Relaxed surfaces of Tm2SnS5 (Imm2)

Miller indices refer to the conventional cell with roughly a = 3.9 Å, b = 19.4 Å, c = 5.4 Å. A slab's termination, or an adsorbate's site, needn't be the most stable one. Unless it was free, the lattice is the bulk crystal's, which may come from another functional.

A (010) slab (20 S, 4 Sn and 8 Tm atoms), relaxed in r2SCAN:
32
Lattice="3.9374 0 0 0 10.6541 0 0 0 34.6854" pbc="T T F"
S 1.969 2.523 7.082
Sn 0 2.523 8.52
S 0 0.328 9.571
S 0 4.719 9.568
Tm 1.969 5.134 11.374
Tm 1.969 10.563 11.377
S 1.969 7.849 11.673
S 1.969 2.523 11.865
S 0 5.195 13.229
S 0 10.51 13.231
Tm 0 7.865 13.562
Tm 0 2.541 13.669
S 1.969 7.617 15.392
S 1.969 2.279 15.472
Sn 1.969 3.774 17.343
S 0 5.195 17.343
Sn 1.969 9.032 17.343
S 0 10.454 17.343
S 1.969 2.279 19.214
S 1.969 7.617 19.294
Tm 0 2.541 21.016
Tm 0 7.865 21.124
S 0 5.195 21.456
S 0 10.51 21.454
S 1.969 2.523 22.82
S 1.969 7.849 23.013
Tm 1.969 5.134 23.311
Tm 1.969 10.563 23.309
S 0 0.328 25.114
S 0 4.719 25.117
Sn 0 2.523 26.165
S 1.969 2.523 27.604

A (010) slab (10 S, 2 Sn and 4 Tm atoms), relaxed in r2SCAN with the first 6 atoms held:
16
Lattice="3.9374 0 0 0 5.327 0 0 0 32.77" pbc="T T F"
S 1.969 2.406 13.512
Sn 1.969 3.854 15.427
S 0 5.277 15.427
S 1.969 2.406 17.343
Tm 0 2.657 19.161
S 0 5.306 19.546
S 0 5.285 7.77
Tm 1.969 5.307 9.455
S 1.969 2.642 9.86
S 0 5.307 11.401
Tm 0 2.658 11.674
S 1.969 2.642 21.002
Tm 1.969 5.318 21.374
S 0 5.128 23.193
S 1.969 2.7 25.079
Sn 0 1.195 25.204
